Relaxed structures from a DFT study of these cases:
- the reaction O-H* + Ru(EtCp)2 → O-Ru(EtCp)* + EtCpH (Ru(EtCp)2 = bis(ethylcyclopentadienyl)ruthenium) at a full inhibitor layer of aniline (bound by aniline + OH* → C6H6N* + H2O; 2.3 per nm²), less one molecule per cell, on hydroxylated monoclinic ZrO2(-111), with 4.5 bridging OH per nm²
- bis(ethylcyclopentadienyl)ruthenium adsorbed on a full inhibitor layer of aniline (bound by aniline + OH* → C6H6N* + H2O; 2.3 per nm²), less one molecule per cell, on hydroxylated monoclinic ZrO2(-111), with 4.5 bridging OH per nm²
- the reaction [C6H5N]H* + Ru(EtCp)2 → [C6H5N]Ru(EtCp)* + EtCpH (Ru(EtCp)2 = bis(ethylcyclopentadienyl)ruthenium) at a full inhibitor layer of aniline (bound by aniline + OH* → C6H6N* + H2O; 2.3 per nm²), less one molecule per cell, on hydroxylated monoclinic ZrO2(-111), with 4.5 bridging OH per nm²
- the reaction [C6H6N]* + Ru(EtCp)2 → EtCp* + [C6H6N]Ru(EtCp)* (Ru(EtCp)2 = bis(ethylcyclopentadienyl)ruthenium) at a full inhibitor layer of aniline (bound by aniline + OH* → C6H6N* + H2O; 2.3 per nm²) on hydroxylated monoclinic ZrO2(-111), with 4.5 bridging OH per nm²
- the reaction O-H* + Ru(EtCp)2 → O-Ru(EtCp)* + EtCpH (Ru(EtCp)2 = bis(ethylcyclopentadienyl)ruthenium) at a full inhibitor layer of aniline (bound by aniline + OH* → C6H6N* + H2O; 2.3 per nm²) on hydroxylated monoclinic ZrO2(-111), with 4.5 bridging OH per nm²
- bis(ethylcyclopentadienyl)ruthenium adsorbed on a full inhibitor layer of aniline (bound by aniline + OH* → C6H6N* + H2O; 2.3 per nm²) on hydroxylated monoclinic ZrO2(-111), with 4.5 bridging OH per nm²

They can include metastable forms and reference structures, such as a clean host or a free molecule. Learned potentials proposed many of the starting structures, and made any amorphous part.

A slab (C26H40N2O76RuZr36), relaxed in r2SCAN+rVV10 with the first 45 atoms held:
181
Lattice="11.9703 0 0 -4.9808 11.1149 0 0 0 30" pbc="T T F"
H 0.136 2.003 6.001
H 6.455 5.707 6.001
H 0.808 9.414 6
H 7.439 2.711 6.131
H 1.79 6.416 6.131
H -3.862 10.115 6.135
O -0.314 2.757 6.399
O 6.005 6.461 6.4
O 0.357 10.167 6.4
O 7.946 3.331 6.665
O 2.297 7.037 6.664
O -3.355 10.739 6.665
O 10.665 0.424 7.316
O 5.014 4.129 7.315
O -0.636 7.834 7.316
O 4.149 0.677 7.63
O 8.146 0.699 7.563
Zr 9.684 2.355 7.648
O -1.501 4.382 7.631
O 2.496 4.404 7.561
Zr 4.033 6.059 7.648
O -3.155 8.109 7.562
O 4.819 8.087 7.63
Zr -1.617 9.764 7.648
Zr 3.741 2.632 8.046
Zr -1.91 6.337 8.046
Zr 4.411 10.042 8.046
Zr 6.226 0.108 8.101
Zr 0.575 3.813 8.1
Zr 6.894 7.518 8.101
O 1.751 2.014 8.175
O 8.07 5.719 8.178
O 2.42 9.424 8.178
Zr 0.501 0.4 8.405
Zr 6.821 4.106 8.405
Zr 1.17 7.811 8.405
O 5.89 2.14 8.743
O 0.24 5.845 8.743
O 6.559 9.55 8.743
O -0.659 2.231 9.026
O 5.661 5.936 9.027
O 0.01 9.641 9.027
O 8.57 3.07 9.241
O 2.919 6.775 9.241
O -2.731 10.48 9.241
O 3.799 3.034 9.985
O -1.86 6.71 9.985
O 4.466 10.434 10
O 6.68 0.171 10.314
O 1.031 3.893 10.297
O 7.353 7.599 10.319
O 0.249 0.314 10.542
O 6.565 4.024 10.535
O 0.917 7.732 10.546
Zr -0.094 5.727 10.843
Zr 5.562 2.034 10.868
Zr 6.211 9.449 10.86
O 4.247 0.472 11.029
O 4.916 7.881 11.032
Zr -0.261 2.33 11.125
O -1.402 4.157 11.059
Zr 6.055 6.028 11.123
Zr 0.399 9.749 11.174
Zr -2.671 10.966 11.246
Zr 8.612 3.508 11.285
Zr 2.961 7.264 11.267
O 9.767 1.714 11.438
O 4.105 5.46 11.429
O -1.568 9.137 11.405
Zr 8.414 0.172 11.619
Zr 2.795 3.882 11.582
Zr -2.871 7.564 11.584
O 1.805 1.889 11.866
O 8.119 5.536 11.897
O 2.468 9.288 11.907
O 7.304 1.976 12.046
O 1.65 5.695 12.066
O -3.999 9.406 12.111
O -1.119 6.608 12.429
O 4.564 2.972 12.457
O 5.214 10.305 12.486
O -0.184 2.811 13.148
O 6.147 6.549 13.137
O 0.449 10.207 13.181
O -2.308 11.081 13.383
O 8.938 3.591 13.509
O 3.3 7.359 13.452
O 2.483 3.793 13.707
O -3.215 7.438 13.697
O 8.134 0.06 13.761
Zr 1.562 1.773 14.003
Zr 7.875 5.439 14.025
Zr 2.184 9.193 14.048
O 0.249 0.217 14.253
O 0.912 7.576 14.271
Zr -3.525 9.517 14.289
Zr 4.574 3.316 14.442
O 6.578 3.905 14.408
Zr 2.07 5.785 14.359
Zr -1.086 6.975 14.376
Zr 5.24 10.721 14.435
O 5.714 1.439 14.556
Zr 7.687 2.031 14.614
Zr 5.09 7.295 14.633
Zr -1.241 3.535 14.654
O 0.115 5.149 14.653
O -1.498 8.934 14.768
O 6.521 8.939 14.812
Zr -0.678 10.992 14.771
O 4.153 5.399 14.948
O 9.821 1.621 15.012
O 3.301 1.796 15.1
O -2.345 5.408 15.149
O 4.016 9.113 15.14
O 0.468 2.617 15.739
O 6.746 6.359 15.747
O 1.021 9.944 15.722
O -2.664 10.573 16.012
H 1.026 3.25 16.208
H 7.261 7.056 16.169
H 0.758 9.215 16.301
H 1.893 0.233 16.402
H 11.112 0.25 16.548
N 2.131 6.242 16.507
H -0.532 6.302 16.595
N 7.49 2.121 16.706
H 5.978 4.392 16.876
H 3.083 6.194 16.852
H 8.027 4.815 16.998
C 6.181 2.25 17.167
C 5.482 3.486 17.204
C -0.053 7.035 17.237
H 3.14 10.887 17.218
H -1.29 4.458 17.335
C 1.355 6.976 17.361
H 5.877 0.149 17.503
H 7.535 9.499 17.513
C 11.156 0.073 17.626
C 5.417 1.122 17.582
H 5.824 9.041 17.574
C 4.192 3.587 17.738
H 3.716 4.559 17.784
H -0.016 0.756 17.938
C 8.515 4.561 17.922
H -1.907 7.86 17.917
C 6.567 9.745 17.955
C 4.137 1.232 18.098
C 9.906 4.314 18.073
C -0.83 7.846 18.056
C 3.511 2.474 18.205
C 3.59 10.84 18.211
C 9.891 0.464 18.32
H 3.618 0.329 18.405
C 1.915 7.727 18.419
H 3.681 9.778 18.487
Ru 8.789 2.449 18.576
H 2.512 2.565 18.616
H 2.989 7.673 18.572
H 6.636 9.612 19.038
C -0.244 8.618 19.05
C 7.8 0.527 19.236
C 7.861 4.382 19.172
C 1.136 8.523 19.238
H 6.734 0.47 19.39
H 0.166 3.244 19.384
C 10.142 3.966 19.439
H 6.809 4.509 19.368
C 9.984 0.998 19.629
H 0.276 5.752 19.57
H -0.847 9.253 19.687
H 1.612 9.089 20.032
H 10.903 1.308 20.103
C -0.49 3.783 20.075
C 8.871 4.005 20.104
C 8.68 1.035 20.205
C 0.145 5.124 20.449
H 1.123 4.967 20.906
H -0.588 3.166 20.973
H 8.418 1.403 21.186
H 8.72 3.8 21.154
H -0.483 5.669 21.157

A slab (C19H30N2O76RuZr36), relaxed in r2SCAN+rVV10 with the first 45 atoms held:
164
Lattice="11.9703 0 0 -4.9808 11.1149 0 0 0 30" pbc="T T F"
H 0.136 2.003 6.001
H 6.455 5.707 6.001
H 0.808 9.414 6
H 7.439 2.711 6.131
H 1.79 6.416 6.131
H -3.862 10.115 6.135
O -0.314 2.757 6.399
O 6.005 6.461 6.4
O 0.357 10.167 6.4
O 7.946 3.331 6.665
O 2.297 7.037 6.664
O -3.355 10.739 6.665
O 10.665 0.424 7.316
O 5.014 4.129 7.315
O -0.636 7.834 7.316
O 4.149 0.677 7.63
O 8.146 0.699 7.563
Zr 9.684 2.355 7.648
O -1.501 4.382 7.631
O 2.496 4.404 7.561
Zr 4.033 6.059 7.648
O -3.155 8.109 7.562
O 4.819 8.087 7.63
Zr -1.617 9.764 7.648
Zr 3.741 2.632 8.046
Zr -1.91 6.337 8.046
Zr 4.411 10.042 8.046
Zr 6.226 0.108 8.101
Zr 0.575 3.813 8.1
Zr 6.894 7.518 8.101
O 1.751 2.014 8.175
O 8.07 5.719 8.178
O 2.42 9.424 8.178
Zr 0.501 0.4 8.405
Zr 6.821 4.106 8.405
Zr 1.17 7.811 8.405
O 5.89 2.14 8.743
O 0.24 5.845 8.743
O 6.559 9.55 8.743
O -0.659 2.231 9.026
O 5.661 5.936 9.027
O 0.01 9.641 9.027
O 8.57 3.07 9.241
O 2.919 6.775 9.241
O -2.731 10.48 9.241
O 3.8 3.035 9.979
O -1.864 6.705 9.987
O 4.474 10.419 9.999
O 6.682 0.177 10.315
O 1.021 3.895 10.303
O 7.357 7.599 10.321
O 0.245 0.312 10.547
O 6.568 4.023 10.536
O 0.915 7.732 10.543
Zr -0.094 5.734 10.845
Zr 5.548 2.037 10.861
Zr 6.226 9.442 10.863
O 4.246 0.473 11.028
O 4.919 7.88 11.031
O -1.4 4.159 11.071
Zr 6.056 6.028 11.13
Zr -0.268 2.333 11.16
Zr 0.395 9.746 11.173
Zr -2.677 10.966 11.247
Zr 8.623 3.524 11.275
Zr 2.964 7.262 11.267
O 9.748 1.711 11.424
O 4.107 5.46 11.428
O -1.57 9.14 11.397
Zr 8.426 0.149 11.588
Zr 2.786 3.887 11.573
Zr -2.869 7.566 11.593
O 1.8 1.894 11.857
O 8.119 5.538 11.903
O 2.469 9.279 11.9
O 7.3 1.98 12.062
O 1.65 5.699 12.063
O -3.998 9.405 12.122
O 4.543 2.973 12.433
O -1.115 6.622 12.431
O 5.235 10.299 12.496
O 6.148 6.566 13.141
O -0.243 2.715 13.195
O 0.45 10.193 13.178
O -2.323 11.083 13.383
O 8.973 3.593 13.508
O 3.302 7.349 13.453
O 8.151 0.051 13.708
O 2.478 3.79 13.693
O -3.222 7.441 13.701
Zr 1.542 1.768 13.995
Zr 7.88 5.441 14.04
Zr 2.171 9.185 14.044
O 0.247 0.189 14.324
O 6.556 3.905 14.301
O 0.92 7.576 14.281
Zr -3.521 9.512 14.312
Zr 7.656 2.022 14.356
Zr 4.55 3.309 14.419
Zr 2.073 5.781 14.364
Zr -1.083 6.985 14.385
O 5.668 1.458 14.466
Zr 5.249 10.688 14.452
O 0.11 5.147 14.631
Zr 5.089 7.282 14.642
O -1.492 8.943 14.736
Zr -1.25 3.581 14.779
Zr -0.687 10.997 14.768
O 6.515 8.925 14.856
O 4.145 5.389 14.957
O 9.758 1.582 15.121
O 3.29 1.8 15.126
O 4.005 9.109 15.133
O -2.345 5.453 15.161
O 0.546 2.615 15.693
O 6.737 6.319 15.741
O 1.044 10.031 15.698
O -2.608 10.562 16.023
H 1.121 3.187 16.214
H 7.261 6.971 16.218
H 1.95 0.218 16.42
N 7.468 2.023 16.461
N 2.106 6.237 16.508
H 0.96 9.453 16.469
H 6.116 4.327 16.73
H -0.551 6.135 16.66
H 3.056 6.24 16.862
H 11.542 0.074 16.952
Ru 9.23 2.467 17.058
C 6.288 2.215 17.151
C 5.627 3.463 17.168
C -0.107 6.944 17.231
C 1.302 7.018 17.302
H -0.24 4.153 17.522
H 6.18 0.186 17.826
C 5.669 1.14 17.817
C 4.405 3.609 17.823
H 3.927 4.581 17.836
H 9.279 5.206 17.855
H -1.999 7.671 17.92
C -1.086 3.644 17.959
C -0.921 7.762 18.004
C 6.72 11.102 18.03
H 0.922 1.776 18.056
C 9.591 4.229 18.191
C 1.837 7.953 18.217
H -4.434 10.394 18.19
H 2.916 8.046 18.294
C 4.449 1.303 18.456
C 10.899 2.335 18.525
C 3.801 2.536 18.463
H 5.813 10.691 18.477
C 0.066 1.365 18.594
C -0.372 8.679 18.89
H 4 0.453 18.958
H 2.857 2.662 18.977
C 8.815 3.309 18.962
C 1.016 8.755 18.995
C 9.614 2.138 19.135
H 7.804 3.456 19.311
H -1.009 9.304 19.502
H 9.298 1.231 19.63
H 0.37 1.267 19.643
H 1.466 9.458 19.688
